Relaxed point defects in CdC2O2N2H6I2 (P-1)

Each is one defect in a periodic cell, named by the atoms that it adds and removes. Nearby atoms may have rearranged, and its site needn't be the most stable one. Unless it was free, the lattice is the bulk crystal's, which may come from another functional.

Co in place of one Cd atom (C10Cd4CoH30I10N10O10, charge -1, atomic moments summing to 2 μB), relaxed in HSE06:
75
Lattice="5.4502 -3.997 -7.3414 7.8261 7.1635 -0.3075 7.5564 -3.7705 7.235" pbc="T T T"
H 10.167 0.417 -6.334
I 7.477 -2.451 -6.2
O 13.261 1.915 -5.831
C 9.61 0.832 -5.486
N 13.915 0.11 -4.621
H 10.207 -0.717 -4.357
H 6.159 -0.645 -4.409
N 9.691 0.15 -4.366
H 12.377 2.526 -4.334
H 8.622 -4.838 -4.071
H 13.497 0.429 -3.746
H 9.203 0.446 -3.517
H 5.234 0.552 -3.519
N 11.897 2.824 -3.475
H 11.399 3.704 -3.484
H 7.666 -3.62 -3.252
N 7.594 2.921 -3.262
N 8.164 -4.498 -3.22
H 11.929 -3.803 -3.113
C 16.094 2.017 -2.391
C 11.961 2.144 -2.356
O 16.725 0.947 -2.257
O 12.579 1.064 -2.227
C 7.704 2.239 -2.146
C 12.47 -5.402 -2.014
O 8.304 1.148 -2.048
O 4.312 1.275 -2.033
I 9.899 5.454 -1.673
I 14.623 -1.998 -1.645
H 11.421 2.583 -1.511
I 10.419 -1.94 -1.45
I 6.243 -1.82 -1.381
H 7.214 2.689 -1.275
H 7.747 -4.697 -1.232
H 12.006 -4.944 -1.134
Cd 16.777 -0.479 -0.334
Cd 12.542 -0.347 -0.312
Co 13.007 -7.765 -0.107
Cd 8.287 -0.255 -0.099
Cd 4.054 -0.123 -0.078
H 8.826 4.341 0.721
H 13.084 4.095 0.819
H 13.618 -3.294 0.862
I 14.582 1.219 0.968
I 10.415 1.334 1.033
H 9.413 -3.186 1.096
I 6.218 1.395 1.225
I 10.939 -6.054 1.264
O 16.522 -1.877 1.621
O 12.528 -1.752 1.634
C 8.363 4.8 1.6
C 13.128 -2.844 1.732
O 8.256 -1.666 1.813
O 4.106 -1.549 1.844
C 8.873 -2.747 1.942
C 4.737 -2.619 1.978
H 8.903 3.199 2.698
N 13.236 -3.526 2.849
H 13.164 3.018 2.839
N 12.666 3.895 2.807
H 9.433 -4.307 3.07
N 8.935 -3.427 3.061
H 15.597 -1.156 3.105
H 11.629 -1.049 3.103
H 7.337 -1.032 3.332
H 12.209 4.235 3.658
H 8.457 -3.128 3.92
H 10.626 0.114 3.943
N 11.143 -0.753 3.953
H 14.673 0.041 3.996
N 6.919 -0.713 4.207
C 11.223 -1.433 5.075
O 7.573 -2.516 5.418
I 13.362 1.843 5.786
H 10.667 -1.017 5.923
